Relaxed structures: amorphous SiO2/HfO2 with an oxide layer of 75% Al and 25% Ra

Each slab has the added oxide between SiO2 below and HfO2 above. Learned potentials melted, quenched and relaxed it. DFT then relaxed only its middle, for up to 12 steps.

A slab (Al6Hf24O107Ra2Si24), relaxed in r2SCAN:
163
Lattice="10.5 0 0 0 10.5 0 0 0 29" pbc="T T F"
O 8.34 2.939 5.288
O 9.342 5.638 5.528
O 2.795 9.296 5.718
O 4.373 0.968 5.876
O 0.444 3.66 5.886
O 0.24 7.899 5.852
Si 9.357 4.074 5.974
O 2.63 5.498 5.993
O 7.881 7.636 6.249
O 5.598 9.187 6.298
O 5.832 3.13 6.417
Si 9.432 7.019 6.395
Si 4.148 9.952 6.424
O 2.979 3.093 6.493
Si 1.805 4.212 6.618
O 5.072 6.774 6.586
Si 1.552 8.604 6.591
Si 4.413 2.364 6.725
Si 7.42 2.819 6.697
Si 6.339 7.835 6.863
Si 3.541 6.37 7.041
O 8.438 3.956 7.372
O 2.469 7.542 7.456
O 0.802 9.751 7.455
O 7.462 1.465 7.63
O 9.897 6.681 7.935
O 3.784 10.035 8.016
O 1.189 4.68 8.075
O 4.423 2.023 8.313
O 3.766 5.393 8.316
O 6.7 7.83 8.44
Si 0.62 0.262 8.694
O 9.77 1.144 8.681
O 1.883 1.278 8.694
Si 3.447 0.871 8.878
Si 0.252 5.694 8.936
Si 8.202 1.289 9.084
O 0.985 6.83 9.817
Si 6.795 7.034 9.812
O 7.9 10.344 9.815
Si 4.084 5.752 9.851
O 8.081 6.129 9.923
O 5.64 5.97 10.002
O 7.736 2.462 10.08
O 0.75 9.986 10.137
O 10.102 4.83 10.157
O 3.844 0.567 10.378
O 3.356 7.073 10.499
O 3.704 4.529 10.817
O 6.729 8.16 10.962
Si 8.939 5.467 11.125
Si 1.85 6.964 11.146
Si 7.116 9.727 11.091
O 5.92 0.174 11.432
Si 7.615 2.784 11.675
Si 1.197 9.867 11.698
Si 4.25 0.051 11.898
O 8.318 4.209 11.925
O 1.354 8.239 11.999
O 6.091 2.979 12.195
O 1.855 5.678 12.198
O 9.123 6.66 12.193
O 2.552 10.482 12.239
Si 3.363 4.982 12.344
O 8.427 1.605 12.442
O 8.143 9.478 12.422
O 0.016 10.421 12.661
O 4.572 9.181 12.83
Si 9.015 0.265 13.142
O 4.189 6.116 13.104
O 4.518 1.147 13.187
O 3.591 3.589 13.152
Al 8.165 7.726 13.221
Si 4.987 2.7 13.351
Al 4.816 7.626 13.691
O 6.553 7.383 13.917
O 8.79 0.156 14.673
O 5.495 2.945 14.831
O 8.886 7.684 14.794
Ra 1.037 7.722 14.915
Hf 4.434 10.241 14.904
O 3.981 8.312 15.09
O 2.916 0.853 15.382
O 8.135 4.888 15.358
O 0.478 2.321 15.622
O 6.15 0.077 15.7
Hf 7.355 6.709 15.815
O 7.934 2.399 15.947
Al 6.695 3.806 15.864
Ra 3.023 4.362 15.864
O 5.678 5.365 15.902
Al 7.783 0.632 16.022
Hf 9.614 3.627 16.106
O 0.34 5.299 16.331
O 0.512 9.801 16.338
Hf 1.512 1.037 16.728
O 6.724 4.009 17.637
O 6.46 7.071 17.553
O 8.449 10.438 17.555
O 3.799 6.314 17.741
O 8.945 7.313 17.674
O 3.734 0.615 17.831
Al 5.482 5.476 17.867
O 9.382 3.898 18.025
Hf 10.097 9.135 18.02
O 1.75 2.614 18.061
O 4.243 3.632 18.08
Hf 10.281 5.807 18.248
O 1 7.598 18.28
Al 4.725 1.97 18.449
O 0.994 0.008 18.71
O 6.34 1.712 18.981
O 1.376 5.284 19.288
Hf 2.763 6.946 19.257
Hf 7.764 3.74 19.351
Hf 7.435 7.299 19.372
Hf 2.755 0.085 19.496
Hf 7.596 0.205 19.465
Hf 2.658 3.737 19.456
O 6.405 5.527 19.525
O 6.514 9.042 19.563
O 3.471 8.808 19.844
O 9.107 9.026 19.841
O 8.966 5.547 19.855
O 3.694 1.918 19.986
O 8.741 1.961 19.952
O 3.751 5.37 20.057
O 2.501 0.184 21.583
O 7.752 0.184 21.573
O 2.501 3.683 21.582
O 7.753 3.683 21.573
O 2.502 7.182 21.584
O 7.754 7.182 21.573
O 5.027 0.178 21.778
O 10.279 0.178 21.774
O 5.027 3.678 21.778
O 10.28 3.68 21.773
O 5.027 7.178 21.776
O 10.281 7.18 21.771
Hf 3.914 1.929 22.07
Hf 9.166 1.929 22.058
Hf 3.914 5.428 22.069
Hf 9.166 5.429 22.057
Hf 3.915 8.928 22.068
Hf 9.167 8.928 22.057
Hf 1.249 0.178 23.166
Hf 6.503 0.177 23.16
Hf 1.249 3.678 23.166
Hf 6.503 3.678 23.16
Hf 1.249 7.178 23.165
Hf 6.503 7.177 23.159
O 2.543 1.932 23.542
O 7.796 1.931 23.53
O 2.543 5.429 23.541
O 7.796 5.43 23.528
O 2.544 8.931 23.539
O 7.795 8.93 23.527
O 0.103 1.929 23.586
O 5.356 1.928 23.591
O 0.102 5.43 23.587
O 5.356 5.428 23.59
O 0.102 8.927 23.587
O 5.356 8.927 23.591

A slab (Al6Hf24O107Ra2Si24), relaxed in r2SCAN:
163
Lattice="10.5 0 0 0 10.5 0 0 0 29" pbc="T T F"
O 6.88 1.986 5.506
O 9.453 3.037 5.496
O 0.9 5.006 5.599
O 8.8 5.603 5.72
O 7.811 8.13 5.741
O 8.746 0.333 5.879
O 3.539 5.602 5.897
O 6.226 5.941 5.999
Si 8.409 1.913 6.082
Si 9.922 4.499 6.116
O 1.839 7.519 6.11
O 4.389 0.881 6.159
O 4.967 3.49 6.205
Si 7.684 6.596 6.343
Si 5.539 1.998 6.429
Si 2.026 5.938 6.363
O 10.185 8.838 6.428
O 2.057 10.131 6.41
Si 4.941 5.082 6.516
Si 8.664 9.329 6.489
Si 1.22 8.806 6.853
Si 3.386 0.126 7.2
O 8.416 2.32 7.653
O 10.035 4.465 7.745
O 3.985 9.291 7.886
O 5.978 1.661 7.975
O 1.813 5.718 7.964
O 7.998 6.759 7.957
O 8.048 9.364 8.009
O 4.933 5.23 8.119
O 3.024 1.074 8.443
O 1.68 3.224 8.542
O 1.264 8.725 8.474
Si 0.859 4.606 8.659
O 5.887 7.891 8.668
Si 7.259 2.281 8.768
Si 7.469 8.053 8.809
Si 4.512 8.521 9.187
O 6.619 3.698 9.263
Si 2.726 2.351 9.37
Si 5.182 4.387 9.464
O 4.045 3.242 9.719
O 3.667 7.313 9.869
Si 0.568 8.454 9.929
O 8.255 2.125 10.053
O 9.907 9.578 10.06
O 0.749 4.706 10.247
O 10.364 7.014 10.348
O 7.787 8.137 10.373
O 4.639 9.645 10.392
O 2.025 1.821 10.725
O 5.296 5.416 10.704
Si 8.687 9.285 11.076
O 8.911 4.682 11.239
Si 10.314 5.593 11.221
Si 4.261 6.563 11.221
O 1.549 8.807 11.167
Si 8.693 3.041 11.327
O 7.902 0.079 11.454
O 10.104 2.43 11.861
O 3.119 5.849 12.04
Si 4.67 9.358 12.007
Si 1.174 2.057 12.081
O 5.03 7.75 12.084
O 7.457 2.704 12.399
O 9.248 8.658 12.454
Al 7.033 0.889 12.64
Si 1.695 9.526 12.588
O 5.549 0.002 12.717
O 0.464 5.631 12.7
O 1.154 0.547 12.771
O 3.268 9.505 12.848
O 1.921 3.171 12.98
Al 2.101 4.944 13.078
O 0.867 8.721 13.857
Si 9.655 8.637 13.984
O 7.47 1.136 14.311
O 5.523 4.428 14.438
Hf 7.12 3.287 14.497
O 2.683 5.237 14.739
O 8.783 7.455 14.669
O 9.491 9.919 14.976
O 5.545 7.281 15.32
Ra 3.799 2.119 15.427
O 8.671 3.9 15.432
Al 7.923 0.079 15.635
Al 7.264 7.644 15.614
Hf 4.441 5.66 15.654
O 3.136 9.617 15.741
O 1.207 1.38 15.84
O 6.76 9.323 15.833
Ra 0.229 5.709 15.898
Hf 1.183 9.893 15.863
O 6.636 2.516 16.245
Hf 4.736 8.934 16.661
O 0.652 8.164 16.781
O 5.136 4.596 17.125
O 5.046 0.387 17.201
O 8.457 0.642 17.212
Hf 8.37 2.754 17.192
O 3.737 7.095 17.242
O 7.596 7.094 17.202
O 2.512 3.261 17.497
O 10.309 3.629 17.467
Hf 1.026 1.979 17.792
O 1.021 10.415 17.887
Al 0.636 8.766 18.418
O 7.782 3.901 18.589
O 4.576 8.977 18.789
Hf 5.715 4.161 18.919
O 9.511 8.9 19.041
Hf 5.126 0.613 19.13
O 9.606 1.965 19.079
O 9.494 6.049 19.055
Hf 7.986 7.3 19.061
O 4.405 2.495 19.19
Al 2.802 3.74 19.247
Hf 8.617 0.205 19.279
Hf 3.604 7.261 19.251
Hf 9.99 4.232 19.386
O 3.978 5.22 19.43
O 6.897 1.475 19.488
O 1.927 8.366 19.494
O 1.428 5.001 19.555
O 7.097 9.188 19.638
O 1.74 2.26 19.681
O 6.681 5.821 19.687
O 0.188 0.236 21.264
O 5.439 0.239 21.267
O 0.187 3.732 21.26
O 5.438 3.736 21.268
O 0.186 7.235 21.26
O 5.438 7.237 21.267
O 2.719 0.235 21.458
O 7.968 0.241 21.462
O 2.718 3.738 21.455
O 7.967 3.739 21.461
O 2.717 7.236 21.46
O 7.967 7.24 21.467
Hf 1.603 1.986 21.741
Hf 1.605 5.485 21.742
Hf 1.605 8.986 21.743
Hf 6.856 8.99 21.75
Hf 6.852 1.989 21.751
Hf 6.855 5.489 21.752
Hf 9.443 3.736 22.848
Hf 4.191 0.236 22.85
Hf 9.442 0.238 22.85
Hf 4.189 3.736 22.851
Hf 4.191 7.235 22.852
Hf 9.445 7.236 22.851
O 0.24 1.987 23.22
O 5.488 1.986 23.227
O 0.241 5.484 23.217
O 5.489 5.487 23.226
O 0.241 8.981 23.219
O 5.489 8.986 23.223
O 3.046 1.989 23.267
O 8.297 1.99 23.275
O 3.046 5.486 23.272
O 8.299 5.487 23.278
O 3.046 8.987 23.273
O 8.299 8.992 23.277

A slab (Al6Hf24O107Ra2Si24), relaxed in r2SCAN:
163
Lattice="10.5 0 0 0 10.5 0 0 0 29" pbc="T T F"
O 8.882 0.385 5.13
O 0.942 1.291 5.224
O 6.196 0.616 5.443
O 3.593 0.827 5.357
O 0.524 9.231 5.353
O 0.556 6.672 5.585
Si 10.387 0.167 5.71
O 7.774 2.646 5.923
O 2.601 3.229 5.866
Si 7.65 1.052 5.976
Si 2.325 1.642 5.966
O 9.667 4.363 6.082
O 2.803 8.039 6.089
Si 1.197 8.036 6.206
Si 4.857 0.524 6.341
O 7.023 5.058 6.346
O 5.389 7.23 6.272
Si 8.195 3.984 6.702
O 4.294 5.002 6.677
Si 0.125 5.529 6.651
Si 5.708 5.776 6.934
Si 4.173 8.086 6.95
O 4.696 9.592 7.042
Si 2.924 4.26 7.081
O 10.269 0.291 7.321
O 1.544 5.079 7.311
O 7.701 0.554 7.528
O 2.305 1.253 7.57
O 4.858 1.587 7.599
O 9.619 6.216 7.745
O 0.794 8.129 7.803
O 8.791 8.791 8.225
Si 8.999 10.402 8.231
O 8.339 3.732 8.299
O 3.883 7.493 8.444
Si 3.509 1.893 8.476
O 3.242 3.494 8.486
O 5.988 5.991 8.522
Si 9.894 7.629 8.481
Si 4.938 6.798 9.487
O 9.418 0.282 9.723
Si 8.223 3.837 9.877
O 3.336 1.308 9.97
O 10.281 7.486 10.055
O 4.05 5.764 10.404
O 5.761 7.787 10.421
O 7.721 2.466 10.527
O 9.668 4.258 10.464
O 7.183 4.942 10.467
O 1.475 5.201 10.877
Al 9.099 0.058 11.4
Si 3.72 1.93 11.407
O 5.314 1.894 11.438
Si 3.018 5.026 11.376
O 7.338 0.117 11.469
O 3.217 3.447 11.536
Si 6.873 1.613 11.627
Si 0.118 4.794 11.631
Si 0.127 7.809 11.588
Si 6.917 5.104 12.031
O 1.641 7.93 12.149
Al 5.917 8.016 12.124
O 9.76 9.034 12.139
O 10.071 6.342 12.298
O 7.165 6.669 12.483
O 9.627 1.262 12.559
O 3.165 1.113 12.708
O 5.59 4.547 12.664
O 4.265 7.988 12.659
O 0.158 3.843 12.921
O 8.235 4.553 12.913
O 2.928 5.729 12.869
O 7.185 2.326 13.094
Si 2.884 7.378 13.096
Al 9.101 2.797 13.249
O 6.695 8.967 13.307
Al 8.64 6.225 13.431
Al 5.907 3.363 13.912
O 5.358 0.612 14.219
Si 3.879 1.302 14.179
O 4.262 2.884 14.372
Si 6.138 9.71 14.576
O 2.556 7.565 14.681
Ra 10.262 10.351 14.833
O 9.194 2.481 14.98
O 8.886 6.44 15.074
Ra 1.858 4.551 15.242
O 3.043 0.778 15.431
O 6.629 3.886 15.419
O 5.058 8.888 15.456
O 7.459 10.112 15.451
O 4.401 5.708 16.062
Hf 3.763 7.644 16.336
Hf 7.972 2.667 16.492
Hf 5.103 4.111 17.03
Hf 8.393 6.33 16.98
O 5.95 2.186 17.082
O 9.202 8.252 17.132
Hf 4.375 0.777 17.17
O 8.931 4.271 17.18
O 8.788 0.921 17.301
O 3.351 2.827 17.287
O 2.307 6.561 17.291
O 6.753 7.614 17.268
Hf 7.558 9.578 17.398
O 3.151 9.479 17.492
O 6.549 5.144 17.899
O 5.811 10.177 17.868
O 0.533 2.675 18.175
O 10.187 6.163 18.201
O 0.43 9.799 18.417
Al 6.205 6.681 18.709
Hf 10.031 4.275 18.938
O 4.516 7.408 18.918
Hf 9.964 1.024 19.006
Hf 10.013 8.047 19.001
Hf 2.498 2.777 19.118
O 4.127 4.513 19.087
O 3.885 1.014 19.154
Hf 2.687 6.232 19.156
O 8.016 6.79 19.327
O 8.477 9.713 19.335
Hf 2.312 9.796 19.255
O 8.666 2.723 19.436
O 1.521 4.577 19.534
O 1.56 7.886 19.651
O 1.464 1.086 19.795
O 5.968 2.708 20.503
O 5.965 6.202 20.518
O 5.938 9.729 20.583
O 9.43 4.658 20.913
O 9.416 0.912 21.004
Hf 5 0.984 21.026
Hf 4.985 4.427 21.05
O 9.463 7.994 20.997
O 3.48 9.616 21.031
O 3.483 2.781 21.056
O 3.553 6.261 21.122
Hf 5.009 7.996 21.127
Hf 7.911 2.74 21.348
Hf 7.91 6.244 21.348
Hf 7.911 9.741 21.351
O 7.021 0.991 21.973
O 0.996 2.731 22.005
O 7.022 4.491 21.966
O 0.995 6.237 22.007
O 7.02 7.991 21.975
O 0.995 9.735 22.016
Hf 10.433 0.989 22.721
Hf 10.435 4.489 22.708
Hf 10.433 7.989 22.716
O 4.073 0.987 22.894
Hf 2.747 2.736 22.941
O 4.075 4.491 22.893
Hf 2.748 6.238 22.943
O 4.077 7.989 22.904
Hf 2.748 9.735 22.946
O 9.219 2.739 23.067
O 9.217 6.233 23.063
O 9.216 9.735 23.074
O 1.707 0.989 23.79
O 1.708 4.484 23.781
O 1.706 7.984 23.788

A slab (Al6Hf24O107Ra2Si24), relaxed in r2SCAN:
163
Lattice="10.5 0 0 0 10.5 0 0 0 29" pbc="T T F"
O 8.595 2.858 5.272
O 0.786 3.398 5.448
O 10.207 0.818 5.536
O 5.875 2.416 5.593
O 2.65 5.409 5.61
O 3.262 2.797 5.746
O 3.583 8.041 5.82
O 1.741 9.798 5.812
Si 10.053 2.413 5.874
O 4.184 0.282 6.032
Si 7.246 3.088 6.173
Si 2.167 3.931 6.151
O 9.866 8.601 6.23
Si 4.482 1.883 6.277
Si 0.245 10.005 6.346
O 5.073 6.066 6.384
Si 3.532 6.531 6.424
O 7.477 7.368 6.421
Si 3.209 9.513 6.407
O 7.181 4.684 6.455
Si 6.567 6.095 6.958
Si 8.673 8.107 7.254
O 10.048 2.59 7.484
O 7.49 2.323 7.582
O 2.063 4.099 7.785
O 4.572 2.184 7.866
O 2.935 6.519 7.944
O 0.291 10.341 7.936
O 3.147 9.309 8.01
O 8.343 9.506 8.049
Si 8.811 2.454 8.504
O 8.938 7.068 8.523
O 6.499 6.269 8.579
Si 2.335 5.307 8.856
Si 9.527 10.202 8.946
O 8.884 4.084 9.004
O 0.665 5.649 9.068
O 5.342 8.437 9.116
Si 9.55 5.615 9.21
O 9.004 1.184 9.437
Si 3.935 9.164 9.396
Si 4.627 1.733 9.474
O 4.139 0.202 9.805
Si 6.11 7.197 9.797
O 6.01 1.861 10.332
O 3.513 2.657 10.289
O 9.807 9.497 10.342
O 2.8 5.518 10.402
O 5.281 6.002 10.521
O 3.26 8.199 10.539
O 9.034 5.912 10.719
O 7.088 7.827 10.898
Si 3.037 6.824 11.399
Si 3.622 2.715 11.924
O 8.868 3.549 11.937
Si 9.783 9.875 11.924
Al 6.067 1.184 11.98
Si 8.558 5.102 11.996
Si 5.304 5.368 11.992
O 6.5 10.05 12.209
O 4.683 3.915 12.267
Si 7.192 8.622 12.316
O 9.359 0.842 12.381
O 6.888 5.276 12.429
O 1.762 7.115 12.359
O 0.804 9.613 12.36
O 4.392 1.349 12.47
O 4.14 6.38 12.592
O 8.781 8.825 12.647
O 2.349 2.599 12.882
Al 8.721 2.262 13.039
Si 1.605 8.503 13.222
O 9.168 5.836 13.287
O 6.921 2.05 13.386
O 3.013 9.257 13.473
O 6.636 7.744 13.551
Hf 2.802 0.72 13.87
Hf 7.682 6.251 14.479
O 0.868 8.138 14.612
O 1.086 0.567 14.769
O 8.777 2.902 14.756
Al 6.899 2.975 14.941
O 6.453 4.719 15.139
O 3.937 0.665 15.436
Ra 2.508 5.684 15.399
Si 9.627 3.727 15.944
O 9.035 5.241 15.869
O 8.008 7.591 15.862
Hf 0.383 9.664 15.945
Ra 6.739 9.854 15.943
O 0.728 3.769 16.032
O 6.343 2.663 16.587
O 9.391 0.185 16.763
Al 3.515 0.025 17.003
Al 6.155 4.429 16.974
O 1.922 9.74 17.155
O 9.263 2.983 17.349
O 0.011 8.015 17.291
O 4.608 5.002 17.401
Hf 8.893 6.772 17.464
O 4.582 9.209 17.495
O 2.118 5.201 17.871
O 7.329 5.231 18.013
O 3.895 1.376 18.135
O 7.308 0.422 18.33
Hf 0.798 3.788 18.262
O 0.912 1.654 18.446
Hf 9.154 1.238 18.486
O 9.884 5.273 18.457
O 7.836 7.953 18.662
Hf 1.166 8.562 18.924
Hf 5.86 1.608 19.036
O 2.674 7.36 19.02
Hf 3.685 5.116 19.175
O 7.601 2.638 19.36
Hf 4.264 8.597 19.374
Hf 8.402 4.404 19.53
Hf 2.518 1.504 19.612
O 2.341 3.515 19.654
O 2.467 9.955 19.67
O 9.942 10.075 19.656
O 5.009 3.385 19.812
Al 8.931 8.6 19.774
O 10.057 3.278 19.92
O 4.978 6.776 19.873
O 10.252 7.378 19.865
O 5.179 10.407 19.956
O 3.672 1.592 21.514
O 8.923 1.598 21.508
O 3.669 5.096 21.511
O 8.917 5.097 21.509
O 3.671 8.596 21.514
O 8.92 8.589 21.511
O 0.948 1.591 21.71
O 6.2 1.592 21.7
O 0.946 5.092 21.714
O 6.196 5.092 21.701
O 0.948 8.586 21.712
O 6.198 8.593 21.702
Hf 5.082 3.341 21.992
Hf 10.334 3.341 21.995
Hf 5.082 6.842 21.991
Hf 10.332 6.839 22.001
Hf 5.081 10.342 21.995
Hf 10.335 10.339 21.994
Hf 2.419 1.589 23.099
Hf 7.669 1.592 23.091
Hf 2.42 5.09 23.1
Hf 7.666 5.091 23.093
Hf 2.42 8.588 23.101
Hf 7.667 8.591 23.093
O 1.271 3.34 23.526
O 3.712 3.341 23.465
O 6.519 3.342 23.518
O 8.96 3.344 23.464
O 1.273 6.839 23.532
O 3.715 6.842 23.468
O 6.52 6.842 23.517
O 8.961 6.841 23.473
O 1.271 10.338 23.524
O 3.713 10.344 23.471
O 6.521 10.342 23.519
O 8.961 10.345 23.461

A slab (Al6Hf24O107Ra2Si24), relaxed in r2SCAN:
163
Lattice="10.5 0 0 0 10.5 0 0 0 29" pbc="T T F"
O 8.186 3.61 5.338
O 2.804 2.815 5.357
O 5.684 2.677 5.504
O 4.209 0.537 5.568
O 9.304 6.249 5.594
O 7.726 0.898 5.722
O 0.268 4.088 5.678
O 0.856 7.983 5.779
Si 4.201 2.12 5.93
Si 7.235 2.443 6.012
Si 9.264 4.665 6.011
O 8.827 8.846 6.021
O 6.186 9.282 6
O 3.549 8.567 6.087
Si 1.425 3.113 6.248
Si 9.853 7.605 6.331
Si 4.667 9.713 6.388
Si 7.643 9.903 6.413
O 0.707 1.694 6.642
Si 2.077 8.446 6.763
O 1.689 9.894 7.367
O 4.124 2.274 7.535
O 7.365 2.613 7.635
O 1.978 3.761 7.634
O 8.797 4.752 7.566
Si 0.971 0.713 7.925
O 2.145 7.383 7.996
O 10.065 7.369 7.957
O 4.688 10.034 7.977
O 7.71 10.076 8.024
Si 2.926 2.761 8.502
Si 7.881 3.848 8.552
O 10.11 0.345 8.688
O 1.993 1.491 8.932
O 6.468 4.602 8.969
Si 0.854 7.152 8.96
Si 8.699 10.279 9.273
Si 4.685 9.618 9.518
O 3.881 3.56 9.639
O 5.836 8.473 9.711
O 8.681 3.309 9.841
O 0.802 8.446 9.942
O 0.914 5.885 9.987
Si 5.415 3.974 10.076
O 3.289 9.102 10.104
O 8.475 8.928 10.172
O 5.105 0.417 10.388
O 8.123 0.831 10.356
O 6.283 2.719 10.64
Si 7.829 2.324 10.834
Si 7.034 8.479 10.796
Si 1.996 8.735 11.009
O 5.465 5.038 11.333
O 7.267 7.006 11.361
Si 1.178 6.105 11.626
O 2.291 7.297 11.747
Si 5.38 0.234 11.988
O 6.487 9.449 12.015
O 1.458 9.829 12.026
O 8.109 4.729 12.089
Si 6.772 5.666 12.063
O 1.867 2.091 12.317
O 1.866 4.801 12.331
O 8.494 2.306 12.352
O 10.314 6.581 12.354
O 4.023 10.449 12.734
O 6.287 1.279 12.766
Al 2.394 0.519 12.867
Si 1.51 3.406 13.144
Si 8.845 3.711 13.136
O 10.402 3.691 13.405
Hf 7.928 0.31 13.53
Al 9.622 7.606 13.549
O 6.479 5.963 13.644
O 8.45 8.892 13.616
O 9.745 0.757 14.145
O 8.063 4.024 14.547
O 2.152 0.328 14.631
O 2.281 3.275 14.574
O 0.332 8.134 14.711
Si 7.486 5.518 14.867
O 8.758 6.593 14.923
O 7.167 0.517 15.327
Hf 0.366 10.205 15.27
Ra 3.059 5.578 15.724
Hf 2.737 1.835 16.102
O 4.727 1.97 16.122
O 6.556 5.75 16.154
Al 10.075 7.327 16.191
Ra 6.952 8.534 16.257
O 0.599 5.981 16.547
O 0.699 1.192 16.593
Hf 6.437 1.555 16.92
O 10.113 9.013 16.888
O 2.356 3.282 17.329
O 7.101 3.402 17.426
Al 6.109 4.834 17.594
O 3.148 0.213 17.72
O 4.455 4.532 17.746
O 3.936 7.774 17.75
O 8.969 6.963 17.775
O 8.497 0.611 17.89
O 5.797 10.377 17.851
O 9.623 3.691 18.187
Al 4.324 9.44 18.219
Hf 10.362 1.756 18.34
Hf 0.024 5.518 18.398
Al 10.421 8.948 18.651
O 0.992 7.603 18.939
O 1.812 5.303 19.146
O 6.858 5.394 19.094
O 0.654 10.457 19.076
Hf 3.176 3.785 19.178
O 6.664 8.633 19.284
O 6.654 1.906 19.381
Hf 7.916 3.5 19.442
Hf 2.914 7.124 19.449
Hf 7.498 0.076 19.513
O 1.441 2.328 19.461
Hf 7.872 7.114 19.548
Hf 2.496 0.621 19.61
O 9.129 8.94 19.887
O 3.686 9.165 19.899
O 9.147 1.933 20.044
O 3.94 2.029 19.969
O 9.271 5.55 20.039
O 4.055 5.574 20.055
O 2.746 0.266 21.631
O 7.997 0.26 21.631
O 2.743 3.755 21.627
O 7.994 3.763 21.63
O 2.748 7.261 21.626
O 7.996 7.259 21.632
O 0.023 0.26 21.829
O 5.276 0.261 21.822
O 0.021 3.761 21.827
O 5.272 3.758 21.824
O 0.024 7.259 21.821
O 5.274 7.261 21.828
Hf 4.157 2.009 22.115
Hf 9.409 2.009 22.115
Hf 4.161 5.509 22.11
Hf 9.408 5.51 22.115
Hf 4.162 9.011 22.112
Hf 9.41 9.009 22.115
Hf 1.496 0.259 23.216
Hf 6.745 0.259 23.215
Hf 1.495 3.758 23.214
Hf 6.742 3.759 23.215
Hf 1.496 7.258 23.21
Hf 6.746 7.259 23.218
O 0.347 2.01 23.642
O 2.788 2.011 23.59
O 5.596 2.009 23.641
O 8.037 2.012 23.586
O 0.349 5.512 23.64
O 2.79 5.509 23.581
O 5.598 5.509 23.639
O 8.039 5.511 23.59
O 0.349 9.007 23.641
O 2.79 9.011 23.582
O 5.599 9.013 23.643
O 8.04 9.009 23.588

A slab (Al6Hf24O107Ra2Si24), relaxed in r2SCAN:
163
Lattice="10.5 0 0 0 10.5 0 0 0 29" pbc="T T F"
O 7.322 1.73 5.314
O 6.641 9.567 5.394
O 9.236 10.458 5.423
O 0.609 8.67 5.539
O 7.77 4.581 5.632
O 7.495 7.1 5.58
O 1.306 0.767 5.782
O 10.034 6.24 5.845
Si 7.697 0.242 5.866
O 2.22 6.694 6.039
O 4.83 7.526 5.982
Si 6.352 8.117 6.126
Si 0.179 10.134 6.077
Si 7.357 3.101 6.22
Si 8.454 5.959 6.222
O 3.028 2.708 6.253
O 4.219 4.967 6.342
Si 0.727 7.261 6.34
Si 3.73 6.478 6.606
O 5.844 3.1 6.838
Si 1.938 1.7 6.955
Si 4.263 3.494 7.009
O 8.655 2.882 7.149
O 7.672 0.173 7.5
O 6.643 8.289 7.709
O 0.143 10.117 7.707
O 0.671 2.4 7.755
O 8.443 6.073 7.855
O 0.541 7.594 7.94
O 2.887 0.908 8.041
O 3.634 6.554 8.204
Si 9.725 2.888 8.337
Si 7.491 9.409 8.509
O 3.903 3.24 8.601
Si 0.024 8.908 8.788
O 10.012 4.357 8.971
O 8.906 8.746 8.98
Si 3.776 1.643 9.145
Si 9.228 5.783 9.324
O 5.002 0.676 9.383
O 9.226 1.964 9.556
Si 3.94 6.301 9.74
O 5.525 6.054 9.796
O 7.385 0.154 10.026
O 6.447 8.538 10.057
O 0.847 9.225 10.074
O 7.979 6.162 10.32
O 3.206 4.977 10.413
O 10.414 6.411 10.361
Al 5.703 10.097 10.538
O 3.132 2.135 10.56
Si 6.585 6.962 10.62
Si 8.489 1.162 10.738
O 3.505 7.536 10.681
Si 3.734 3.585 11.013
O 5.36 3.552 11.121
O 9.537 0.356 11.631
Al 0.361 9.725 11.637
O 7.599 2.195 11.666
O 4.651 10.151 11.911
Si 0.136 6.64 11.973
Si 6.493 3.213 12.248
O 6.208 7.071 12.162
Al 3.283 7.125 12.315
O 1.838 10.289 12.384
O 1.703 6.271 12.544
O 10.454 8.186 12.45
O 3.163 3.446 12.588
Si 3.35 10.191 12.83
O 7.144 4.548 12.89
O 9.804 5.631 12.903
O 4.173 5.892 13.192
O 5.588 2.473 13.41
O 3.35 8.575 13.52
Si 4.005 2.505 13.694
Al 5.907 6.195 13.696
O 3.55 0.95 13.902
Al 8.418 5.344 13.853
Hf 2.478 4.971 14.156
O 7.637 6.829 14.346
O 3.529 3.421 14.935
O 5.335 7.775 14.986
Si 3.733 7.979 15.105
O 0.834 4.316 15.157
O 5.952 5.093 15.16
O 2.822 6.613 15.231
Ra 0.267 8.414 15.342
O 8.731 4.596 15.477
Al 7.008 7.798 15.683
O 9.645 2.155 15.905
Si 10.064 3.726 15.975
O 3.106 9.041 16.109
O 8.085 9.077 16.129
Hf 6.901 4.888 16.788
Ra 3.829 1.761 16.974
O 7.036 6.851 17.187
O 10.121 3.827 17.623
O 5.066 4.244 17.664
O 9.939 7.513 17.72
O 10.122 10.471 17.731
Hf 9.063 1.827 17.833
O 2.075 7.024 17.832
O 5.009 10.054 17.763
O 7.391 3.055 17.892
O 4.572 7.093 18.001
O 2.298 3.664 18.128
Hf 8.655 8.999 18.06
Hf 3.357 8.82 18.243
Hf 3.294 5.434 18.331
O 2.375 0.218 18.358
O 7.729 0.476 18.525
O 7.145 5.314 19.207
Hf 6.061 6.981 19.326
Hf 0.633 7.105 19.333
Hf 6.005 3.678 19.39
Hf 0.728 3.897 19.395
O 7.177 8.631 19.384
Hf 0.791 10.423 19.429
Hf 5.987 10.418 19.383
O 10.24 1.927 19.626
O 5.126 1.817 19.727
O 1.89 8.713 19.7
O 1.967 5.487 19.824
O 4.656 5.28 19.923
O 9.974 5.391 19.891
O 4.653 8.829 19.937
O 9.885 8.901 19.893
O 0.645 0.096 21.539
O 5.894 0.096 21.528
O 0.643 3.594 21.535
O 5.892 3.599 21.528
O 0.645 7.1 21.534
O 5.893 7.096 21.526
O 3.366 0.1 21.721
O 8.619 0.097 21.728
O 3.363 3.597 21.72
O 8.617 3.598 21.728
O 3.367 7.098 21.728
O 8.616 7.1 21.723
Hf 4.482 1.849 22.008
Hf 9.734 1.848 22.02
Hf 4.48 5.347 22.01
Hf 9.73 5.351 22.014
Hf 4.483 8.849 22.008
Hf 9.735 8.848 22.019
Hf 1.901 0.097 23.119
Hf 7.146 0.096 23.114
Hf 1.896 3.596 23.118
Hf 7.144 3.597 23.114
Hf 1.896 7.097 23.119
Hf 7.143 7.097 23.113
O 0.602 1.849 23.496
O 3.046 1.848 23.537
O 8.291 1.847 23.541
O 5.85 1.85 23.481
O 3.041 5.343 23.538
O 5.846 5.348 23.485
O 0.599 5.352 23.486
O 8.289 5.35 23.538
O 0.604 8.847 23.494
O 5.851 8.848 23.482
O 8.293 8.845 23.541
O 3.047 8.851 23.537
